Relaxed structures from a DFT study of an O vacancy holding one H in amorphous InGaZnO4 of low density (5.53 g/cm³)

They can include metastable forms and reference structures, such as a clean host or a free molecule. Learned potentials proposed many of the starting structures, and made any amorphous part.

A periodic cell (Ga24HIn24O95Zn24, charge -1), relaxed in HSE06:
168
Lattice="13.1425 0 0 0 13.1425 0 0 0 13.1425" pbc="T T T"
O 3.662 0.104 0.135
Zn 5.443 4.402 0.152
Zn 10.204 7 0.246
O 12.053 7.281 0.164
Zn 7.555 2.128 0.35
O 11.45 1.195 0.352
O 5.404 10.789 0.391
O 3.65 5.091 0.602
O 11.333 4.302 0.767
Ga 8.392 9.681 0.947
Ga 2.365 8.319 0.963
Ga 6.632 12.121 0.973
O 4.2 7.881 1.117
In 11.648 10.154 1.136
Zn 2.378 3.59 1.227
In 12.9 5.662 1.242
O 7.044 8.403 1.192
O 2.658 10.135 1.216
O 0.844 13.012 1.391
O 6.245 5.498 1.489
O 10.006 8.925 1.505
Ga 5.389 9.266 1.494
O 8.062 11.282 1.625
Ga 12.262 0.48 1.812
In 9.509 4.126 1.811
O 9.15 6.217 1.767
Ga 4.529 6.192 1.949
Zn 3.902 0.595 1.988
Ga 7.372 6.797 2.132
O 3.616 2.444 2.243
O 8.117 2.403 2.179
O 1.423 7.301 2.172
O 11.511 11.956 2.211
O 5.885 0.037 2.342
O 1.04 4.433 2.36
O 0.021 9.696 2.425
In 1.531 11.316 2.442
O 11.931 6.812 2.979
O 12.185 1.733 3.168
O 5.612 9.958 3.177
O 3.653 5.177 3.317
In 10.044 7.841 3.296
Ga 0.183 8.062 3.305
O 5.374 7.076 3.402
O 3.287 12.459 3.421
In 6.889 1.603 3.611
Ga 3.929 3.381 3.741
O 7.994 7.522 3.734
O 10.168 4.004 3.754
Ga 1.604 5.142 3.969
In 5.261 11.808 3.955
In 10.394 1.987 4.234
O 10.749 9.621 4.327
In 11.851 11.376 4.263
O 0.741 11.714 4.252
O 5.574 3.068 4.413
Zn 11.381 5.4 4.426
Zn 6.233 8.591 4.436
In 0.121 2.702 4.715
Ga 4.07 6.604 4.69
O 2.342 3.468 4.784
O 13.113 4.739 4.864
O 2.228 6.596 4.886
O 10.794 13.064 4.929
O 5.972 0.334 5.014
O 8.528 1.534 5.033
O 0.125 8.333 5.127
In 2.216 12.943 5.223
O 10.31 6.879 5.253
Zn 8.363 6.591 5.494
O 4.433 8.257 5.553
O 0.654 0.995 5.74
O 5.218 10.935 5.851
Zn 9.099 12.865 5.865
O 11.502 2.463 6.007
Zn 5.95 4.237 6.044
In 11.397 8.587 5.995
O 7.896 11.46 5.971
O 4.807 5.691 6.112
O 3.425 1.43 6.159
O 7.239 8.129 6.197
O 7.873 4.89 6.292
Ga 5.242 1.361 6.36
Zn 8.239 2.822 6.439
Zn 1.39 7.474 6.365
Ga 2.407 2.932 6.646
In 3.639 9.836 6.583
In 12.003 0.405 6.714
O 12.261 11.341 6.673
O 2.557 11.57 6.652
Zn 8.073 9.733 6.881
O 6.364 2.626 7.027
Ga 6.391 11.785 6.961
H 0.907 3.086 7.091
In 5.594 7.293 7.18
O 9.876 9.363 7.377
Zn 0.879 10.841 7.367
O 1.889 9.072 7.516
O 5.531 0.073 7.731
Zn 11.531 3.415 7.713
O 10.03 12.979 7.662
O 11.934 8.009 7.925
O 9.315 3.086 8.021
O 3.333 3.773 7.963
O 1.328 6.484 8.042
Zn 10.779 11.127 8.027
O 4.61 8.806 8.259
In 8.183 4.967 8.395
O 6.966 10.687 8.367
O 12.084 1.418 8.593
O 6.492 6.177 8.642
Ga 10.234 8.019 8.67
Zn 2.628 5.345 8.821
O 9.787 6.237 8.784
Ga 0.122 7.435 9.011
In 9.668 1.334 9.096
O 1.235 11.525 9.146
Ga 5.947 0.786 9.369
Ga 11.344 5.094 9.434
In 2.743 8.717 9.507
Zn 3.192 2.668 9.578
O 7.706 0.694 9.742
In 5.718 9.886 9.71
O 5.14 2.413 9.775
O 11.393 10.762 9.769
O 2.003 1.168 9.985
Ga 0.11 1.269 9.991
O 3.517 6.82 10.017
In 2.927 12.277 10.004
O 12.411 6.401 10.237
Zn 5.529 6.643 10.238
O 0.755 8.732 10.209
O 9.567 8.77 10.162
O 7.658 4.199 10.32
O 3.839 10.309 10.375
O 4.842 12.97 10.525
O 2.43 4.25 10.572
Ga 5.994 3.619 10.798
O 6.495 8.288 10.751
In 0.121 10.869 10.759
O 12.8 2.807 10.977
O 10.482 4.444 10.954
O 10.018 1.445 11.115
Ga 10.256 10.288 11.197
Ga 8.223 8.13 11.281
O 12.954 13.096 11.286
Zn 8.354 0.066 11.441
O 5.198 5.159 11.438
Ga 8.835 4.804 11.601
Ga 1.07 3.675 11.691
Zn 0.149 7.253 11.842
O 1.984 11.668 11.841
O 9.684 11.934 11.76
In 2.989 5.914 11.912
Zn 11.132 13.127 12.001
O 8.752 6.575 12.088
Zn 5.1 0.852 12.213
In 11.076 2.928 12.312
O 8.779 9.524 12.321
O 11.875 10.224 12.275
O 2.038 7.737 12.411
O 5.907 2.71 12.482
O 0.919 5.264 12.581
In 1.542 0.436 12.659
O 6.988 0.293 12.84
O 1.769 2.47 12.894
Zn 3.568 11.198 12.919
O 8.809 3.58 12.992

A periodic cell (Ga24HIn24O95Zn24, charge +1), relaxed in r2SCAN:
168
Lattice="13.1425 0 0 0 13.1425 0 0 0 13.1425" pbc="T T T"
O 3.7 0.109 0.068
O 12.149 7.469 0.091
Zn 10.313 7.021 0.201
O 11.395 1.194 0.283
Zn 7.679 2.146 0.324
Zn 5.529 4.421 0.256
O 5.491 10.803 0.424
O 11.456 4.417 0.667
O 3.72 5.09 0.71
Ga 2.553 8.359 0.868
Ga 8.516 9.741 0.928
In 11.836 9.931 1.026
Ga 6.707 12.132 0.988
O 2.698 10.173 1.15
In 13.026 5.778 1.209
O 4.332 7.881 1.25
O 7.173 8.422 1.16
Zn 2.449 3.568 1.263
O 0.873 13.071 1.301
O 10.078 8.864 1.446
Ga 5.517 9.283 1.499
O 6.289 5.532 1.634
O 8.176 11.336 1.623
Ga 12.247 0.391 1.682
O 9.317 6.21 1.749
In 9.678 4.109 1.779
Zn 3.928 0.517 1.947
O 1.438 7.343 1.923
Ga 7.561 6.787 1.996
O 11.533 11.842 2.018
Ga 4.569 6.2 2.131
O 8.251 2.346 2.182
O 3.655 2.372 2.248
O 5.89 0.007 2.339
O 1.024 4.373 2.351
In 1.538 11.377 2.373
O 0.094 9.728 2.529
O 12.08 6.807 2.997
O 12.108 1.632 3.07
O 5.746 9.909 3.216
In 10.123 7.809 3.272
Ga 0.379 8.031 3.322
O 3.672 5.068 3.425
O 3.298 12.373 3.389
In 6.92 1.523 3.553
O 10.29 3.975 3.732
O 5.188 7.113 3.689
O 8.015 7.457 3.69
Ga 3.94 3.267 3.781
Ga 1.572 5.019 3.978
In 5.252 11.715 4.009
In 10.303 1.907 4.142
In 11.793 11.359 4.083
O 0.581 12.134 4.06
O 10.687 9.621 4.29
Zn 6.386 8.507 4.367
In 0.022 2.643 4.518
O 5.557 2.903 4.528
Zn 11.432 5.405 4.463
O 2.041 6.647 4.621
O 2.287 3.338 4.771
Ga 3.906 6.523 4.851
O 10.727 13.005 4.875
O 6.096 0.197 5.005
O 13.122 4.654 4.969
O 8.487 1.502 5.054
O 0.195 8.499 5.103
O 10.318 6.87 5.23
In 2.178 12.879 5.175
Zn 8.34 6.563 5.468
Zn 9.034 12.775 5.83
O 11.494 2.37 5.921
O 3.537 1.227 6.009
O 0.881 1.297 5.991
O 3.771 8.034 6.044
In 11.42 8.642 5.952
O 5.081 10.861 5.957
O 7.838 11.353 5.955
Zn 5.922 4.238 6.09
Ga 5.356 1.326 6.248
Zn 1.595 7.68 6.215
O 7.043 8.067 6.188
O 7.831 4.875 6.262
O 4.622 5.565 6.281
Zn 8.233 2.81 6.434
Ga 2.305 2.509 6.481
O 2.237 11.334 6.461
In 11.944 0.382 6.683
O 12.211 11.371 6.661
Zn 7.998 9.628 6.885
In 3.522 9.874 6.928
Ga 6.354 11.728 6.976
O 6.363 2.604 7.086
In 5.373 7.302 7.304
O 9.827 9.346 7.345
H 0.592 5.601 7.445
Zn 0.695 10.732 7.479
Zn 11.464 3.393 7.62
O 9.974 12.971 7.632
O 5.518 0.066 7.699
O 1.251 6.257 7.728
O 11.949 7.999 7.843
O 1.555 8.889 7.804
O 9.363 3.118 7.971
O 2.534 3.454 7.964
Zn 10.688 11.133 8.006
In 8.193 4.995 8.369
O 6.98 10.656 8.39
O 12.083 1.458 8.537
O 6.479 6.198 8.632
Ga 10.273 8.03 8.633
O 4.503 8.932 8.552
O 9.836 6.238 8.71
Zn 2.582 5.249 8.815
Ga 0.326 7.736 8.813
In 9.649 1.337 9.078
O 1.44 11.39 9.151
Ga 5.919 0.953 9.258
Ga 11.421 5.149 9.303
Zn 3.142 2.597 9.641
O 11.517 10.588 9.617
O 7.653 0.884 9.724
O 5.094 2.591 9.689
O 12.663 6.41 9.925
O 3.53 6.687 9.873
In 5.809 9.982 9.872
Ga 0.076 1.318 9.97
O 1.975 1.131 10.124
In 2.997 12.3 10.094
In 2.868 8.699 10.211
O 9.616 8.724 10.164
O 7.692 4.261 10.319
Zn 5.596 6.645 10.264
O 0.763 8.708 10.409
O 4.879 13.116 10.482
O 2.505 4.235 10.584
Ga 6.029 3.661 10.82
O 6.526 8.279 10.811
O 4.019 10.391 10.828
In 0.149 10.94 10.751
O 12.836 2.894 10.919
O 10.59 4.585 10.901
O 9.995 1.558 11.091
Ga 10.286 10.311 11.061
O 9.683 12.031 11.201
O 12.89 13.122 11.211
Ga 8.267 8.171 11.327
Zn 8.286 0.114 11.373
O 5.275 5.216 11.528
Ga 8.919 4.861 11.562
Zn 0.042 7.188 11.637
Ga 1.077 3.771 11.686
Zn 11.055 0.006 11.92
In 3.151 5.843 11.925
O 1.938 11.69 11.86
O 8.793 6.613 12.143
Zn 5.167 0.887 12.228
In 11.12 2.979 12.25
O 2.574 7.849 12.235
O 11.827 10.391 12.212
O 8.807 9.656 12.271
O 5.979 2.751 12.496
O 0.981 5.45 12.478
In 1.572 0.516 12.579
O 7.045 0.32 12.847
Zn 3.648 11.176 12.838
O 1.749 2.57 12.904
O 8.894 3.634 12.976

A periodic cell (Ga24HIn24O95Zn24, charge +1), relaxed in HSE06:
168
Lattice="13.1425 0 0 0 13.1425 0 0 0 13.1425" pbc="T T T"
O 12.128 7.331 0.042
O 3.692 0.097 0.087
Zn 5.531 4.429 0.232
Zn 10.29 7.015 0.191
O 11.403 1.212 0.288
Zn 7.658 2.142 0.316
O 5.488 10.793 0.449
O 11.449 4.35 0.687
O 3.726 5.086 0.694
Ga 2.538 8.352 0.893
Ga 8.475 9.712 0.907
Ga 6.704 12.126 0.999
In 11.709 10.13 1.077
In 13.004 5.743 1.177
O 7.143 8.411 1.175
O 2.696 10.166 1.175
Zn 2.454 3.564 1.252
O 4.309 7.882 1.3
O 0.833 13.034 1.308
O 10.069 8.89 1.442
Ga 5.496 9.282 1.53
O 6.287 5.527 1.619
O 8.174 11.313 1.595
Ga 12.24 0.445 1.706
O 9.292 6.201 1.731
In 9.655 4.101 1.763
O 1.403 7.359 1.936
Zn 3.942 0.511 1.964
Ga 7.548 6.779 2.004
Ga 4.577 6.187 2.131
O 11.46 11.943 2.109
O 8.209 2.369 2.166
O 3.629 2.358 2.258
O 1.042 4.407 2.323
O 5.9 0.001 2.351
O 0.047 9.774 2.448
In 1.538 11.367 2.383
O 12.02 6.82 2.944
O 12.133 1.653 3.111
Ga 0.275 8.082 3.229
O 5.741 9.921 3.236
In 10.105 7.835 3.255
O 3.68 5.064 3.408
O 3.3 12.366 3.408
In 6.928 1.535 3.553
O 10.264 3.97 3.712
O 5.227 7.077 3.689
O 8.026 7.465 3.68
Ga 3.941 3.269 3.768
Ga 1.584 5.035 3.955
In 5.254 11.724 4.025
O 0.609 12.071 4.092
In 10.334 1.933 4.181
In 11.794 11.401 4.15
O 10.722 9.638 4.283
Zn 11.423 5.409 4.402
Zn 6.381 8.503 4.371
In 0.049 2.657 4.547
O 5.568 2.923 4.489
O 2.099 6.601 4.678
O 2.288 3.345 4.762
O 13.117 4.667 4.91
Ga 3.941 6.519 4.86
O 10.74 13.039 4.92
O 6.108 0.211 4.991
O 8.504 1.524 5.041
O 0.165 8.469 5.025
O 10.321 6.883 5.201
In 2.19 12.87 5.188
Zn 8.351 6.577 5.464
O 11.525 2.386 5.936
In 11.42 8.611 5.926
Zn 9.033 12.812 5.86
O 3.559 1.233 5.986
O 0.907 1.3 5.98
O 3.852 8.064 6.01
O 5.074 10.878 5.965
O 7.846 11.382 5.992
Zn 5.939 4.243 6.053
Ga 5.371 1.317 6.25
Zn 1.562 7.681 6.162
O 7.07 8.083 6.189
O 7.846 4.89 6.268
O 4.661 5.582 6.29
Zn 8.232 2.832 6.427
Ga 2.333 2.509 6.464
O 2.296 11.394 6.535
In 11.947 0.409 6.716
O 12.233 11.425 6.678
Zn 8.018 9.648 6.893
In 3.518 9.858 6.917
Ga 6.347 11.717 6.993
O 6.364 2.614 7.052
In 5.403 7.32 7.291
O 9.851 9.357 7.333
H 0.58 5.616 7.489
Zn 0.721 10.764 7.483
Zn 11.485 3.393 7.643
O 5.542 0.074 7.699
O 1.251 6.265 7.744
O 1.529 8.898 7.71
O 9.984 12.996 7.664
O 11.96 8.029 7.824
O 2.554 3.451 7.945
O 9.351 3.119 7.976
Zn 10.717 11.138 8.01
In 8.195 5.013 8.365
O 6.953 10.643 8.403
O 12.12 1.464 8.543
O 6.497 6.225 8.624
Ga 10.29 8.041 8.622
O 4.476 8.915 8.552
O 9.834 6.255 8.694
Zn 2.578 5.242 8.818
Ga 0.344 7.754 8.783
In 9.615 1.361 9.083
O 1.43 11.368 9.19
Ga 5.913 0.922 9.278
Ga 11.411 5.166 9.301
Zn 3.147 2.584 9.618
O 7.648 0.849 9.739
O 5.106 2.566 9.684
O 11.509 10.62 9.653
O 12.639 6.442 9.886
O 3.522 6.681 9.904
In 5.785 9.946 9.86
Ga 0.089 1.307 9.983
O 1.981 1.115 10.105
O 9.618 8.735 10.143
In 2.976 12.289 10.113
O 7.686 4.259 10.3
Zn 5.592 6.63 10.254
In 2.889 8.679 10.278
O 0.801 8.692 10.38
O 4.852 13.101 10.482
O 2.514 4.213 10.576
Ga 6.03 3.646 10.808
O 6.526 8.271 10.797
O 4.022 10.378 10.833
In 0.144 10.931 10.775
O 12.844 2.873 10.937
O 10.586 4.577 10.894
O 10.012 1.546 11.075
Ga 10.29 10.298 11.085
O 12.905 13.114 11.227
Ga 8.27 8.152 11.287
O 9.685 11.999 11.338
Zn 8.281 0.072 11.378
Ga 8.914 4.846 11.548
O 5.269 5.194 11.507
Zn 0.02 7.15 11.606
Ga 1.1 3.736 11.682
Zn 11.069 0.025 11.921
In 3.142 5.826 11.925
O 1.936 11.684 11.877
O 8.786 6.599 12.105
Zn 5.156 0.871 12.232
In 11.119 2.978 12.24
O 11.839 10.336 12.233
O 2.592 7.833 12.266
O 8.807 9.607 12.265
O 5.972 2.743 12.482
O 1.002 5.412 12.462
In 1.568 0.492 12.609
O 7.03 0.304 12.849
O 1.762 2.536 12.9
Zn 3.648 11.169 12.862
O 8.887 3.626 12.959

A periodic cell (Ga24HIn24O95Zn24, charge +1), relaxed in r2SCAN:
168
Lattice="13.1425 0 0 0 13.1425 0 0 0 13.1425" pbc="T T T"
O 3.649 0.076 0.106
Zn 5.451 4.323 0.171
O 12.02 7.262 0.222
O 11.407 1.154 0.304
Zn 7.587 2.101 0.299
Zn 10.161 7.015 0.283
O 5.378 10.758 0.396
O 3.627 4.997 0.635
O 11.311 4.281 0.817
Ga 2.334 8.259 0.978
Ga 8.362 9.652 0.964
Ga 6.628 12.087 0.958
O 4.171 7.818 1.117
O 7.014 8.364 1.189
In 11.643 10.115 1.155
Zn 2.317 3.556 1.288
In 12.855 5.638 1.339
O 2.639 10.068 1.265
O 0.83 12.951 1.307
O 6.238 5.432 1.499
O 9.984 8.89 1.5
Ga 5.36 9.223 1.495
Ga 12.258 0.423 1.731
O 8.038 11.254 1.663
In 9.467 4.155 1.846
O 9.106 6.23 1.819
Ga 4.525 6.137 1.945
Zn 3.898 0.586 1.956
O 8.173 2.391 2.133
Ga 7.304 6.786 2.203
O 1.373 7.221 2.192
O 11.468 11.94 2.197
O 5.873 0.051 2.295
O 3.519 2.399 2.322
O 0.956 4.311 2.533
O 0.016 9.726 2.514
In 1.529 11.329 2.456
O 11.926 6.819 3.037
O 12.203 1.685 3.096
O 5.587 9.92 3.178
O 3.618 5.188 3.341
In 10.025 7.846 3.318
Ga 0.182 8.066 3.347
O 5.434 7.035 3.384
O 3.308 12.412 3.377
In 6.934 1.589 3.551
Ga 3.933 3.378 3.775
O 10.242 4.034 3.774
O 7.976 7.573 3.777
In 5.308 11.801 3.918
Ga 1.638 5.258 4.028
In 10.429 1.999 4.199
O 0.684 11.99 4.214
O 10.727 9.65 4.334
In 11.831 11.402 4.251
In 0.157 2.878 4.372
O 5.622 3.081 4.363
Zn 11.398 5.447 4.519
Zn 6.274 8.617 4.459
Ga 4.115 6.625 4.694
O 2.346 3.549 4.832
O 2.269 6.729 4.898
O 6.11 0.298 4.978
O 8.566 1.565 5.018
O 0.016 4.859 4.991
O 10.847 13.13 4.955
O 0.142 8.407 5.159
In 2.274 12.991 5.166
O 10.315 6.91 5.3
Zn 8.379 6.647 5.527
O 4.505 8.271 5.543
O 0.948 1.419 5.846
O 5.283 10.943 5.836
O 3.608 1.408 5.945
O 11.617 2.543 5.94
Zn 6.009 4.266 5.949
Zn 9.148 12.927 5.904
In 11.399 8.634 6.012
O 7.983 11.496 6.011
O 4.774 5.646 6.127
Ga 5.397 1.37 6.292
O 7.896 4.927 6.26
O 7.278 8.149 6.262
Zn 8.305 2.902 6.359
Zn 1.413 7.577 6.385
Ga 2.327 2.624 6.463
In 3.684 9.881 6.564
In 12.091 0.534 6.675
O 12.314 11.465 6.673
O 2.589 11.657 6.657
Zn 8.114 9.759 6.903
O 6.435 2.679 7.005
Ga 6.445 11.806 6.957
In 5.613 7.263 7.182
O 9.928 9.447 7.399
Zn 0.908 10.939 7.364
O 1.901 9.206 7.5
Zn 11.497 3.571 7.571
O 5.55 0.1 7.692
O 10.114 13.097 7.693
O 11.917 7.946 7.924
O 9.399 3.161 7.95
O 2.509 3.46 8.017
O 1.435 6.666 8.116
Zn 10.844 11.229 8.056
O 4.629 8.779 8.235
In 8.162 4.972 8.385
O 7.004 10.713 8.377
O 12.475 1.382 8.551
O 6.461 6.126 8.66
Ga 10.216 8.065 8.665
O 9.78 6.26 8.786
Zn 2.383 5.221 8.866
In 9.572 1.418 9.093
Ga 0.102 7.51 9.057
O 1.101 11.885 9.136
Ga 5.906 0.831 9.332
Ga 11.3 5.167 9.413
In 2.787 8.568 9.42
Ga 0.4 0.473 9.673
O 7.656 0.808 9.747
O 5.049 2.467 9.669
Zn 3.094 2.573 9.663
In 5.754 9.867 9.695
O 11.46 10.661 9.745
O 3.519 6.7 10.019
H 12.507 2.949 10.109
In 3.046 12.155 10.058
O 0.818 8.815 10.167
O 9.52 8.766 10.163
O 2.127 1.003 10.268
O 7.651 4.144 10.296
O 12.471 6.378 10.255
Zn 5.519 6.601 10.263
O 3.827 10.23 10.3
O 4.947 12.923 10.524
O 2.384 4.2 10.615
Ga 5.965 3.591 10.768
O 6.462 8.252 10.765
In 0.149 10.759 10.84
O 10.475 4.439 10.917
O 12.752 2.755 11.029
O 9.993 1.475 11.091
Ga 10.246 10.262 11.17
Ga 8.19 8.129 11.313
O 12.944 12.963 11.309
Zn 8.309 0.042 11.392
O 5.198 5.122 11.476
Ga 8.812 4.813 11.572
O 9.679 11.945 11.582
Ga 1.036 3.651 11.761
O 2.001 11.54 11.837
In 3.013 5.875 11.945
Zn 0.128 7.112 11.926
Zn 11.116 13.136 11.903
O 8.741 6.569 12.101
Zn 5.126 0.79 12.221
O 8.74 9.549 12.327
O 11.825 10.156 12.287
O 5.902 2.651 12.439
In 10.965 2.924 12.373
O 1.99 7.683 12.419
In 1.555 0.41 12.579
O 0.887 5.225 12.673
O 7.011 0.262 12.833
O 1.643 2.449 12.981
O 8.808 3.587 12.971
Zn 3.537 11.149 12.991

A periodic cell (Ga24HIn24O95Zn24, charge +1), relaxed in HSE06:
168
Lattice="13.1425 0 0 0 13.1425 0 0 0 13.1425" pbc="T T T"
O 3.642 0.08 0.12
Zn 5.438 4.348 0.15
O 12.005 7.204 0.224
O 11.408 1.157 0.296
Zn 7.574 2.109 0.31
Zn 10.146 7 0.296
O 5.377 10.765 0.42
O 3.622 5.024 0.615
O 11.303 4.25 0.835
Ga 2.32 8.26 0.989
Ga 8.363 9.652 0.963
Ga 6.628 12.091 0.979
O 4.16 7.844 1.139
O 7.015 8.373 1.2
In 11.616 10.154 1.165
Zn 2.318 3.565 1.267
In 12.841 5.612 1.338
O 2.606 10.072 1.281
O 0.809 12.947 1.303
O 6.227 5.454 1.482
O 9.986 8.903 1.515
Ga 5.365 9.23 1.513
O 8.05 11.257 1.646
Ga 12.246 0.437 1.731
O 9.094 6.211 1.819
In 9.463 4.144 1.851
Ga 4.524 6.155 1.934
Zn 3.897 0.594 1.97
O 8.147 2.409 2.142
Ga 7.305 6.787 2.196
O 1.362 7.234 2.205
O 11.457 11.958 2.213
O 5.873 0.05 2.311
O 3.525 2.415 2.304
O 0.961 4.32 2.519
O 13.134 9.729 2.494
In 1.498 11.33 2.455
O 11.905 6.823 3.026
O 12.196 1.689 3.107
O 5.604 9.946 3.183
O 3.621 5.2 3.324
In 10.024 7.863 3.323
Ga 0.155 8.074 3.332
O 5.437 7.042 3.378
O 3.295 12.416 3.382
In 6.938 1.595 3.563
Ga 3.939 3.396 3.747
O 10.24 4.019 3.77
O 7.987 7.568 3.766
In 5.29 11.813 3.93
Ga 1.642 5.254 4.017
In 10.441 2.004 4.23
O 0.668 11.981 4.207
O 5.621 3.09 4.336
In 11.817 11.417 4.26
In 0.163 2.873 4.368
Zn 6.278 8.619 4.448
O 10.744 9.656 4.35
Zn 11.396 5.446 4.494
Ga 4.118 6.632 4.686
O 2.36 3.545 4.814
O 2.279 6.706 4.904
O 6.108 0.305 4.971
O 8.575 1.576 5.022
O 0.016 4.843 4.963
O 10.853 13.135 4.977
O 0.125 8.382 5.148
In 2.256 12.982 5.157
O 10.317 6.915 5.29
Zn 8.383 6.647 5.521
O 4.509 8.277 5.529
O 0.956 1.425 5.811
O 5.273 10.96 5.842
Zn 6.011 4.265 5.928
Zn 9.152 12.942 5.928
O 3.604 1.382 5.954
O 11.628 2.538 5.952
In 11.399 8.615 6.013
O 7.988 11.51 6.039
O 4.796 5.662 6.108
Ga 5.39 1.351 6.297
O 7.895 4.933 6.273
O 7.284 8.155 6.251
Ga 2.336 2.616 6.44
Zn 8.288 2.906 6.373
Zn 1.409 7.567 6.375
In 3.693 9.871 6.553
O 2.584 11.628 6.608
In 12.093 0.539 6.691
O 12.331 11.494 6.696
Zn 8.127 9.762 6.908
O 6.414 2.675 6.982
Ga 6.443 11.794 6.968
In 5.629 7.263 7.16
O 9.941 9.443 7.402
Zn 0.927 10.934 7.374
O 1.922 9.191 7.484
Zn 11.502 3.57 7.583
O 5.569 0.097 7.699
O 10.125 13.122 7.719
O 11.921 7.953 7.927
O 9.377 3.16 7.968
O 2.513 3.449 7.994
O 1.418 6.662 8.115
Zn 10.868 11.235 8.069
O 4.633 8.754 8.215
In 8.164 4.989 8.389
O 6.988 10.694 8.378
O 12.555 1.367 8.535
O 6.468 6.14 8.645
Ga 10.226 8.07 8.671
Zn 2.352 5.206 8.848
O 9.78 6.268 8.786
In 9.529 1.426 9.103
Ga 0.104 7.521 9.061
O 1.14 11.863 9.152
Ga 5.9 0.821 9.343
Ga 11.294 5.173 9.435
In 2.79 8.566 9.396
Zn 3.098 2.572 9.646
Ga 0.443 0.446 9.665
O 5.059 2.461 9.671
In 5.75 9.826 9.674
O 7.646 0.79 9.764
O 11.481 10.661 9.761
O 3.509 6.717 10.03
H 12.507 2.918 10.114
O 0.838 8.831 10.145
In 3.06 12.144 10.095
Zn 5.512 6.598 10.247
O 9.537 8.77 10.17
O 3.835 10.225 10.246
O 2.151 0.991 10.27
O 7.647 4.162 10.296
O 12.468 6.393 10.253
O 4.943 12.929 10.537
O 2.37 4.202 10.601
Ga 5.968 3.588 10.766
O 6.477 8.248 10.756
O 10.471 4.452 10.939
In 0.162 10.752 10.85
O 12.734 2.768 11.042
O 9.994 1.481 11.08
Ga 10.266 10.261 11.181
Ga 8.202 8.133 11.309
O 12.965 12.957 11.3
Zn 8.305 0.015 11.408
O 5.185 5.114 11.451
Ga 8.806 4.813 11.58
O 9.697 11.943 11.577
Ga 1.038 3.636 11.752
O 2.01 11.537 11.85
Zn 11.13 0.009 11.879
In 2.994 5.877 11.93
Zn 0.116 7.074 11.942
O 8.736 6.57 12.094
Zn 5.126 0.793 12.234
O 8.758 9.539 12.334
O 11.838 10.16 12.307
O 5.903 2.661 12.439
In 10.952 2.924 12.376
O 1.972 7.665 12.44
In 1.553 0.403 12.586
O 0.886 5.198 12.677
O 7.009 0.261 12.848
O 1.655 2.436 12.964
O 8.808 3.587 12.975
Zn 3.53 11.164 13.044
